Relaxed structures: C2/m TaAs2(20-1) on I4/mmm CaO2(001)

2 cells of TaAs2(20-1) on 4 of CaO2(001), with [010] along [100]; the film is strained by −3.8% and −3.9% in the plane and +1.9% along its normal. The learned potential PET-MAD placed the film on the substrate, for up to three pairs of terminations. DFT then relaxed up to 6 Å on each side of the interface, with the rest of the substrate held and the rest of the film rigid, and the same atoms of each slab alone.

The interface (24 As, 24 Ca, 48 O and 12 Ta atoms), relaxed in r2SCAN+rVV10:
108
Lattice="3.2731 0 0 0 13.0925 0 0 0 46.08" pbc="T T F"
O 3.271 3.264 6.517
O 3.271 6.537 6.517
O 3.271 9.81 6.517
O 3.271 13.084 6.517
Ca 1.634 1.629 7.339
Ca 1.634 4.902 7.339
Ca 1.634 8.175 7.339
Ca 1.634 11.449 7.339
O 0 3.267 8.026
O 0 6.54 8.026
O 0 9.813 8.026
O 0 13.086 8.026
O 1.622 1.641 9.879
O 1.622 4.914 9.879
O 1.622 8.188 9.879
O 1.622 11.461 9.879
Ca 3.264 0.001 10.64
Ca 3.264 3.274 10.64
Ca 3.264 6.547 10.64
Ca 3.264 9.82 10.64
O 1.637 1.637 11.376
O 1.637 4.91 11.376
O 1.637 8.183 11.376
O 1.637 11.456 11.376
O 0 0 13.19
O 0 3.273 13.19
O 0 6.546 13.19
O 0 9.819 13.19
Ca 1.637 1.637 13.941
Ca 1.637 4.91 13.941
Ca 1.637 8.183 13.941
Ca 1.637 11.456 13.941
O 0 0 14.693
O 0 3.273 14.693
O 0 6.546 14.693
O 0 9.819 14.693
O 1.637 1.637 16.506
O 1.637 4.91 16.506
O 1.637 8.183 16.506
O 1.637 11.456 16.506
Ca 0 0 17.258
Ca 0 3.273 17.258
Ca 0 6.546 17.258
Ca 0 9.819 17.258
O 1.637 1.637 18.01
O 1.637 4.91 18.01
O 1.637 8.183 18.01
O 1.637 11.456 18.01
O 0 0 19.823
O 0 3.273 19.823
O 0 6.546 19.823
O 0 9.819 19.823
Ca 1.637 11.431 20.353
Ca 1.637 4.917 20.499
Ca 1.645 1.617 20.587
Ca 1.635 8.175 20.838
O 0.019 3.191 21.301
O 3.272 6.432 21.3
O 3.272 9.974 21.32
O 0.009 12.977 21.321
O 1.627 1.493 23.007
O 1.642 4.86 23.06
O 1.632 8.178 23.116
Ca 0.003 3.337 23.68
Ca 3.272 6.624 23.694
Ca 3.265 9.638 23.81
Ca 3.267 0.133 23.92
O 1.628 11.524 24.272
O 1.641 1.762 24.51
O 1.635 4.92 24.564
O 1.622 10.564 25.429
O 3.26 8.102 25.508
As 3.255 12.838 26.911
As 1.616 2.299 27.086
As 1.617 6.041 27.064
As 3.255 8.738 27.087
Ta 1.619 10.835 27.529
Ta 3.253 4.167 27.878
Ta 1.617 0.352 28.946
Ta 3.253 6.902 28.996
As 1.617 8.893 29.473
As 3.253 2.253 29.567
As 3.253 11.527 29.706
As 1.616 4.971 29.815
As 1.616 0.128 31.659
As 3.253 6.707 31.686
As 3.255 2.87 31.877
As 1.618 9.416 31.877
Ta 1.616 4.771 32.515
Ta 3.252 11.318 32.515
Ta 3.253 0.935 33.646
Ta 1.617 7.481 33.646
As 1.617 2.833 34.282
As 3.253 9.38 34.282
As 3.255 5.576 34.509
As 1.618 12.123 34.509
As 3.251 0.697 36.353
As 1.615 7.243 36.353
As 1.613 3.429 36.583
As 3.25 9.976 36.583
Ta 3.251 5.323 37.237
Ta 1.615 11.869 37.237
Ta 1.611 1.501 38.316
Ta 3.248 8.047 38.316
As 3.251 3.373 39.088
As 1.615 9.919 39.088
As 1.614 6.154 39.281
As 3.25 12.7 39.281

The strained slab of C2/m TaAs2(20-1) alone (24 As and 12 Ta atoms), relaxed in r2SCAN+rVV10:
36
Lattice="3.2731 0 0 0 13.0925 0 0 0 25.6" pbc="T T F"
As 1.578 2.318 6.636
As 1.578 6.143 6.627
As 3.214 8.864 6.638
As 3.214 12.69 6.626
Ta 3.214 4.188 7.528
Ta 1.577 10.735 7.528
Ta 1.578 0.384 8.64
Ta 3.214 6.929 8.64
As 3.214 2.282 9.255
As 1.577 8.828 9.254
As 1.577 5.001 9.492
As 3.214 11.548 9.492
As 1.577 0.135 11.372
As 3.214 6.681 11.372
As 3.216 2.865 11.595
As 1.579 9.411 11.595
Ta 1.577 4.767 12.232
Ta 3.213 11.313 12.232
Ta 3.214 0.931 13.363
Ta 1.578 7.477 13.363
As 1.578 2.829 13.999
As 3.215 9.375 13.999
As 3.216 5.572 14.226
As 1.579 12.118 14.226
As 3.212 0.693 16.071
As 1.576 7.239 16.071
As 1.574 3.425 16.301
As 3.211 9.971 16.301
Ta 3.212 5.318 16.954
Ta 1.576 11.865 16.954
Ta 1.572 1.496 18.034
Ta 3.209 8.042 18.034
As 3.212 3.368 18.805
As 1.576 9.914 18.805
As 1.575 6.149 18.998
As 3.212 12.695 18.998
